Relaxed structures: Pnma Ca2GeO4(101) on C2/c Lu2SiO5(10-1)

1 cell of Ca2GeO4(101) on 1 of Lu2SiO5(10-1), with [010] along [010]; the film is strained by −2.0% and −3.0% in the plane and +2.0% along its normal. The learned potential PET-MAD placed the film on the substrate, for up to three pairs of terminations. DFT then relaxed up to 6 Å on each side of the interface, with the rest of the substrate held and the rest of the film rigid, and the same atoms of each slab alone.

The interface (32 Ca, 16 Ge, 32 Lu, 144 O and 16 Si atoms), relaxed in r2SCAN+rVV10:
240
Lattice="6.5639 0 0 0 12.253 0 0 0 51.84" pbc="T T F"
O 2.829 3.029 6.729
O 0.461 9.154 6.718
O 1.713 0.48 6.878
O 1.578 6.607 6.878
Lu 1.611 4.588 7.456
Lu 1.675 10.714 7.456
Si 2.514 1.693 7.576
Si 0.772 7.82 7.57
O 6.145 4.114 7.677
O 3.705 10.239 7.68
O 3.861 1.162 8.378
Lu 5.844 2.132 8.434
O 5.988 7.288 8.369
Lu 4.001 8.257 8.434
O 1.479 2.293 8.747
O 1.802 8.423 8.746
O 3.683 6.1 9.108
O 6.165 12.227 9.105
Lu 5.706 5.306 9.431
Lu 4.143 11.431 9.434
O 1.338 5.066 9.618
O 1.948 11.191 9.619
O 5.825 3.161 10.253
Si 2.68 5.697 10.318
O 4.019 9.286 10.254
Si 0.605 11.823 10.316
Lu 1.616 2.904 10.826
Lu 1.667 9.032 10.824
O 3.259 4.393 11.078
O 0.022 10.518 11.074
O 0.929 0.799 11.286
O 2.354 6.926 11.286
O 5.606 5.614 11.715
O 4.241 11.74 11.716
O 3.314 1.993 11.995
O 6.532 8.121 11.996
Lu 4.964 3.484 12.205
Lu 4.882 9.611 12.205
Si 3.89 0.679 12.749
O 0.643 3.15 12.696
Si 5.956 6.806 12.749
O 2.638 9.276 12.696
Lu 0.818 1.051 13.455
O 5.199 1.282 13.536
Lu 2.464 7.177 13.455
O 4.647 7.409 13.536
O 2.813 0.205 13.867
O 0.469 6.331 13.867
O 2.813 5.099 14.094
O 0.469 11.226 14.094
O 5.199 4.022 14.425
O 4.647 10.148 14.425
Lu 0.818 4.253 14.507
Lu 2.464 10.38 14.507
Si 3.89 4.625 15.212
Si 5.956 10.751 15.212
O 0.643 2.154 15.265
O 2.638 8.281 15.265
Lu 4.964 1.82 15.757
Lu 4.882 7.946 15.757
O 3.32 3.302 15.965
O 6.526 9.429 15.965
O 4.265 5.84 16.205
O 5.581 11.967 16.205
O 0.983 4.529 16.688
O 2.299 10.656 16.688
O 3.244 0.941 16.929
O 0.038 7.067 16.929
Lu 1.6 2.423 17.137
Lu 1.682 8.55 17.137
O 5.92 2.089 17.629
O 3.926 8.215 17.629
Si 0.608 5.745 17.681
Si 2.674 11.871 17.681
Lu 4.1 6.117 18.387
Lu 5.746 12.243 18.387
O 1.365 0.222 18.468
O 1.917 6.348 18.468
O 6.095 5.27 18.8
O 3.751 11.397 18.8
O 3.751 4.038 19.026
O 6.095 10.165 19.026
O 1.365 2.961 19.358
Lu 5.746 3.192 19.439
O 1.917 9.087 19.358
Lu 4.1 9.319 19.439
Si 2.674 3.564 20.145
Si 0.608 9.69 20.145
O 5.92 1.093 20.198
O 3.926 7.22 20.198
Lu 1.617 0.783 20.682
Lu 1.67 6.898 20.69
O 3.279 2.255 20.884
O 0.009 8.36 20.852
O 2.302 4.786 21.119
O 0.992 10.92 21.105
O 4.226 9.62 21.639
O 5.652 3.487 21.715
O 0.018 6.008 21.934
O 3.27 12.156 21.907
Lu 5.004 1.374 22.1
Lu 4.88 7.481 22.054
O 0.692 1.047 22.573
O 2.619 7.142 22.555
Si 3.866 10.835 22.642
Si 6.027 4.702 22.728
Lu 2.574 5.046 23.242
Lu 0.819 11.172 23.235
O 5.207 11.507 23.328
O 4.71 5.346 23.474
O 0.404 9.017 23.652
O 2.958 2.913 23.844
O 2.805 10.368 23.808
O 0.563 4.237 23.876
O 4.492 8.065 24.148
O 5.366 1.861 24.352
Lu 2.331 8.232 24.415
Lu 1.024 2.041 24.463
Si 5.863 8.639 24.78
Si 4 2.497 25.021
O 2.589 6.164 25.084
O 0.737 12.24 25.095
O 6.427 7.318 25.594
Lu 5.226 12.082 25.552
O 5.571 9.967 25.653
O 3.393 1.145 25.756
Lu 4.563 6.047 25.776
O 4.409 3.798 25.894
Ca 1.014 5.277 26.314
O 1.312 2.883 26.584
O 1.833 9.065 26.581
Ca 2.018 11.514 26.754
O 4.156 7.705 27.058
O 5.866 0.886 27.35
Ca 6.055 8.957 27.581
O 5.641 5.409 27.747
Ca 5.43 3.081 27.771
Ge 2.591 7.958 27.758
O 1.891 6.366 27.985
O 4.148 11.093 28.032
Ge 1.91 2.398 28.193
O 0.4 10.848 28.47
Ge 5.594 11.948 28.612
O 3.421 3.126 28.785
O 2.038 0.851 29.054
O 0.675 3.236 29.167
Ge 5.65 6.131 29.345
O 2.441 8.641 29.388
O 5.659 7.906 29.456
Ca 2.26 4.924 29.748
Ca 2.403 10.919 29.684
O 5.469 0.456 30.206
O 4.248 5.774 30.375
O 0.383 5.83 30.514
Ca 0.664 1.871 30.947
Ca 3.945 2.029 30.867
Ca 0.729 8.087 30.953
Ca 3.993 8.061 30.976
O 0.975 10.41 31.541
O 3.706 10.367 31.558
O 2.315 3.369 31.685
O 5.603 3.02 32.148
Ca 5.604 5.266 32.331
Ca 5.605 11.352 32.29
O 5.603 7.646 32.563
O 2.321 8.208 32.583
Ge 2.322 9.983 32.589
O 0.438 0.889 33.112
O 4.205 0.888 33.112
Ge 2.321 4.14 33.246
Ge 5.603 1.886 33.523
O 0.924 5.141 33.656
O 3.72 5.137 33.659
Ge 5.603 8.296 34.18
O 5.604 10.072 34.185
O 2.32 10.632 34.206
Ca 2.321 0.762 34.437
Ca 2.321 6.93 34.477
O 2.32 3.008 34.622
O 5.604 2.595 35.115
O 0.415 7.943 35.236
O 4.227 7.945 35.236
Ca 0.68 4.09 35.808
Ca 3.963 4.088 35.809
Ca 0.681 10.215 35.81
Ca 3.963 10.217 35.808
O 0.947 0.233 36.382
O 3.699 0.23 36.383
O 2.322 5.579 36.505
O 5.603 5.169 36.998
Ca 5.605 1.248 37.14
Ca 5.604 7.415 37.181
O 5.603 9.796 37.413
O 2.321 10.357 37.433
Ge 2.322 12.133 37.438
O 0.438 3.039 37.961
O 4.205 3.038 37.961
Ge 2.321 6.29 38.096
Ge 5.603 4.035 38.373
O 0.924 7.29 38.506
O 3.72 7.287 38.508
Ge 5.603 10.445 39.029
O 5.604 12.222 39.034
O 2.32 0.528 39.056
Ca 2.321 2.912 39.286
Ca 2.321 9.079 39.327
O 2.32 5.157 39.472
O 5.589 4.725 39.961
O 0.421 10.101 40.073
O 4.22 10.125 40.075
Ca 0.638 6.19 40.624
Ca 0.685 0.138 40.672
Ca 4.024 0.18 40.707
Ca 3.961 6.174 40.653
O 0.869 2.423 41.197
O 3.673 2.507 41.181
O 2.283 7.542 41.438
O 5.572 7.324 41.792
Ca 5.608 9.57 41.934
Ge 2.281 2.203 42.214
O 2.389 0.42 42.326
Ca 5.555 3.312 42.263
O 5.708 11.959 42.376
O 0.414 5.207 42.806
O 4.233 5.178 42.839
Ge 2.263 8.323 42.995
O 3.643 9.458 43.118
Ge 5.605 6.25 43.212
O 0.876 9.358 43.242
O 2.189 2.954 43.776
Ca 2.159 11.075 43.8
Ca 2.309 5.221 43.948
Ge 5.649 0.257 44.095
O 4.995 1.901 44.08
O 2.62 7.383 44.443
O 0.679 0.136 44.849
O 5.655 6.981 44.758
O 4.26 11.664 44.925
Ca 3.017 1.372 45.045
Ca 4.432 8.693 45.042

The strained slab of Pnma Ca2GeO4(101) alone (32 Ca, 16 Ge and 64 O atoms), relaxed in r2SCAN+rVV10:
112
Lattice="6.5639 0 0 0 12.253 0 0 0 32" pbc="T T F"
Ca 6.337 6.837 6.802
Ca 1.174 11.761 6.795
O 1.006 8.797 6.895
O 2.385 1.235 7.05
O 3.971 8.067 6.952
O 5.926 0.822 7.373
O 1.74 6.302 7.748
Ge 2.389 7.947 7.727
Ca 5.608 2.987 7.866
O 5.498 5.25 8.034
Ca 5.44 9.386 8.004
Ge 2.34 1.953 8.604
O 4.165 11.105 8.565
O 0.366 10.996 8.704
Ge 5.554 12.139 8.821
O 0.967 3.024 8.979
O 3.716 2.995 9.011
O 2.453 8.499 9.443
O 5.69 7.784 9.476
Ca 2.288 4.885 9.569
Ge 5.576 6.002 9.597
Ca 2.341 10.884 9.884
O 2.305 0.873 10.02
O 5.577 0.659 10.383
O 0.403 5.698 10.631
O 4.165 5.782 10.616
Ca 0.759 8.021 11.103
Ca 3.986 8.062 11.148
Ca 0.693 2.021 11.162
Ca 3.935 2.011 11.194
O 0.954 10.329 11.737
O 3.721 10.351 11.739
O 2.321 3.473 11.848
O 5.619 3.041 12.342
Ca 5.62 5.287 12.525
Ca 5.621 11.373 12.483
O 5.619 7.668 12.757
O 2.337 8.229 12.777
Ge 2.338 10.005 12.782
O 0.454 0.911 13.305
O 4.221 0.91 13.305
Ge 2.337 4.161 13.44
Ge 5.619 1.907 13.717
O 0.94 5.162 13.849
O 3.736 5.159 13.852
Ge 5.619 8.317 14.373
O 5.62 10.093 14.378
O 2.336 10.653 14.399
Ca 2.337 0.784 14.63
Ca 2.337 6.951 14.671
O 2.336 3.029 14.816
O 5.619 2.616 15.308
O 0.431 7.964 15.43
O 4.243 7.966 15.429
Ca 0.695 4.112 16.001
Ca 3.979 4.11 16.002
Ca 0.697 10.236 16.003
Ca 3.979 10.238 16.002
O 0.963 0.254 16.576
O 3.715 0.252 16.576
O 2.338 5.6 16.699
O 5.619 5.191 17.191
Ca 5.621 1.27 17.333
Ca 5.62 7.436 17.375
O 5.619 9.817 17.606
O 2.337 10.379 17.626
Ge 2.338 12.154 17.632
O 0.454 3.06 18.155
O 4.221 3.059 18.155
Ge 2.337 6.311 18.289
Ge 5.619 4.057 18.566
O 0.94 7.311 18.699
O 3.736 7.308 18.702
O 2.336 0.549 19.249
Ge 5.619 10.467 19.223
O 5.62 12.243 19.228
Ca 2.337 2.933 19.48
Ca 2.337 9.101 19.52
O 2.336 5.179 19.665
O 5.605 4.747 20.154
O 0.437 10.122 20.266
O 4.236 10.146 20.269
Ca 0.654 6.212 20.817
Ca 3.977 6.196 20.846
Ca 0.701 0.16 20.865
Ca 4.04 0.202 20.9
O 0.885 2.445 21.39
O 3.689 2.528 21.374
O 2.299 7.563 21.631
O 5.588 7.346 21.985
Ca 5.624 9.592 22.128
Ge 2.297 2.224 22.407
O 2.405 0.442 22.52
Ca 5.571 3.333 22.457
O 5.724 11.981 22.57
O 0.43 5.229 22.999
O 4.248 5.2 23.032
Ge 2.279 8.345 23.188
O 3.659 9.479 23.312
Ge 5.621 6.272 23.405
O 0.892 9.38 23.436
O 2.205 2.975 23.97
Ca 2.175 11.096 23.994
Ca 2.325 5.242 24.141
Ge 5.665 0.279 24.289
O 5.011 1.922 24.273
O 2.636 7.404 24.636
O 0.694 0.158 25.042
O 5.671 7.003 24.951
O 4.276 11.685 25.118
Ca 3.033 1.393 25.239
Ca 4.448 8.714 25.235
